Relaxed point defects in GePSe3 (R-3)

Each is one defect in a periodic cell, named by the atoms that it adds and removes. Nearby atoms may have rearranged, and its site needn't be the most stable one. Unless it was free, the lattice is the bulk crystal's, which may come from another functional.

One interstitial H atom (Ge10HP10Se30, charge +1), loosely relaxed in r2SCAN+rVV10:
51
Lattice="0 -7.6059 -6.6517 9.8803 -5.7044 0 -3.2934 -9.5073 6.6517" pbc="T T T"
Se 8.65 -15.185 -5.082
Se 8.858 -11.393 -5.117
Se 5.361 -9.461 -5.077
Se 2.177 -7.717 -5.089
Se 5.458 -13.435 -5.043
Se 2.204 -11.356 -5.022
P 3.268 -9.505 -4.428
Ge -0.002 -7.614 -3.36
Ge 3.283 -13.341 -3.291
Ge 0.05 -11.415 -3.325
Ge 6.551 -11.434 -3.298
Ge 6.488 -7.59 -3.296
P -0.021 -3.8 -2.253
P 6.531 -15.189 -2.181
P 3.324 -9.516 -2.216
Se 7.577 -13.37 -1.554
Se 4.408 -11.307 -1.553
Se 7.761 -9.57 -1.584
Se 4.428 -7.663 -1.636
Se 1.058 -5.611 -1.62
Se 7.626 -17.003 -1.491
Se 4.432 -15.272 -1.531
Se 0.985 -13.389 -1.547
Se 1.245 -9.518 -1.539
H 6.523 -17.168 0.09
Se 5.554 -17.269 1.399
Se -1.156 -13.307 1.525
Se 2.196 -11.5 1.55
Se 2.242 -15.144 1.568
Se 5.386 -13.253 1.584
Se 5.52 -9.451 1.57
Se -1.072 -9.385 1.577
Se 2.102 -7.542 1.595
Se -1.056 -5.739 1.585
P 6.632 -19.103 2.163
P 3.263 -13.304 2.218
P -0.014 -7.571 2.214
P 6.555 -7.631 2.242
Ge -0.027 -15.181 3.299
Ge -0.006 -11.39 3.314
Ge 6.537 -11.414 3.282
Ge 3.25 -9.527 3.324
Ge 6.587 -15.157 3.369
P 3.243 -13.313 4.434
P -0.029 -7.613 4.429
Se 4.298 -15.12 5.097
Se 1.124 -13.322 5.053
Se -2.284 -11.493 5.073
Se 4.292 -11.491 5.062
Se 1.034 -9.429 5.073
Se -2.159 -7.68 5.059

One interstitial H atom (Ge10HP10Se30, charge -1), loosely relaxed in r2SCAN+rVV10:
51
Lattice="0 -7.6059 -6.6517 9.8803 -5.7044 0 -3.2934 -9.5073 6.6517" pbc="T T T"
Se 8.676 -15.216 -5.094
Se 2.26 -11.331 -5.061
Se 2.206 -7.708 -5.064
Se 8.766 -11.457 -5.023
Se 5.391 -9.454 -5.044
P 3.289 -9.503 -4.386
Ge 3.319 -13.309 -3.315
Ge 0.003 -11.407 -3.308
Ge 6.614 -11.387 -3.295
Ge 0.001 -7.569 -3.323
Ge 6.609 -7.61 -3.284
Ge 3.247 -5.694 -3.284
P -0.013 -3.814 -2.507
P 0.025 -15.198 -2.165
P 6.592 -15.193 -2.208
P 3.271 -9.53 -2.161
Se 7.788 -9.554 -1.663
Se 1.052 -5.6 -1.662
Se 4.488 -15.23 -1.563
Se 1.059 -13.347 -1.573
Se 1.149 -9.587 -1.561
Se 1.112 -16.982 -1.498
Se 7.674 -16.986 -1.533
Se 7.615 -13.366 -1.543
Se 4.359 -11.331 -1.533
Se 4.27 -7.718 -1.485
H 6.603 -18.98 0.275
Se 2.302 -15.092 1.543
Se 5.492 -5.861 1.549
Se 5.429 -13.235 1.616
Se 2.242 -11.472 1.62
Se -1.005 -9.464 1.613
Se 5.561 -9.491 1.615
Se 2.109 -7.571 1.604
Se -1.073 -5.834 1.584
P 6.591 -19.002 1.683
Se 5.414 -17.064 1.656
Se -1.017 -13.255 1.662
P 3.312 -13.292 2.227
P 6.585 -7.635 2.218
P 0.005 -7.628 2.263
Ge 6.573 -15.271 3.38
Ge -0.013 -11.442 3.39
Ge 6.608 -11.428 3.352
Ge 3.283 -9.506 3.363
P 3.298 -13.327 4.452
Se -2.294 -11.536 5.023
Se 4.378 -15.131 5.113
Se 1.198 -13.373 5.129
Se 4.321 -11.495 5.11
Se -2.066 -7.652 5.146

One interstitial H atom (Ge10HP10Se30, atomic moments summing to 0.6 μB), loosely relaxed in r2SCAN+rVV10:
51
Lattice="0 -7.6059 -6.6517 9.8803 -5.7044 0 -3.2934 -9.5073 6.6517" pbc="T T T"
Se 8.654 -15.133 -5.09
Se 8.839 -11.376 -5.111
Se 5.477 -13.391 -5.038
Se 2.24 -11.308 -4.953
Se 5.351 -9.442 -4.927
Se 2.208 -7.702 -4.942
P 6.558 -15.203 -4.41
P 3.269 -9.485 -4.192
Ge 0 -11.41 -3.404
Ge 3.278 -13.314 -3.314
Ge 6.528 -11.417 -3.253
Ge -0.013 -7.642 -3.29
Ge 6.531 -7.545 -3.294
Ge 3.346 -5.698 -3.259
P -0.007 -3.796 -2.27
P 6.541 -15.198 -2.178
P 3.252 -9.526 -1.952
Se 0.979 -9.691 -1.658
Se 4.602 -7.525 -1.677
Se 0.942 -13.407 -1.613
Se 4.363 -11.457 -1.591
Se 7.786 -9.538 -1.563
Se 1.074 -5.59 -1.581
Se 7.63 -17.027 -1.54
Se 4.447 -15.274 -1.523
Se 7.57 -13.395 -1.514
H 6.524 -17.202 0.083
Se 5.554 -17.267 1.35
Se -1.14 -5.869 1.446
Se -1.169 -13.329 1.5
Se 2.229 -11.468 1.538
Se 2.048 -7.598 1.486
Se 2.257 -15.1 1.559
Se 5.402 -13.234 1.576
Se -1.097 -9.495 1.568
Se 5.525 -9.412 1.551
P 6.63 -19.106 2.141
P -0.05 -7.636 2.122
P 3.285 -13.277 2.223
Ge 6.574 -15.172 3.332
Ge -0.008 -11.416 3.276
Ge 6.56 -11.417 3.252
Ge 3.249 -9.5 3.306
P -0.045 -7.631 4.348
P 3.287 -13.265 4.444
Se 4.321 -11.42 5.039
Se 1.009 -9.44 5.034
Se -2.171 -7.708 5.002
Se 4.373 -15.041 5.116
Se 1.194 -13.262 5.102
Se -2.257 -11.489 5.05
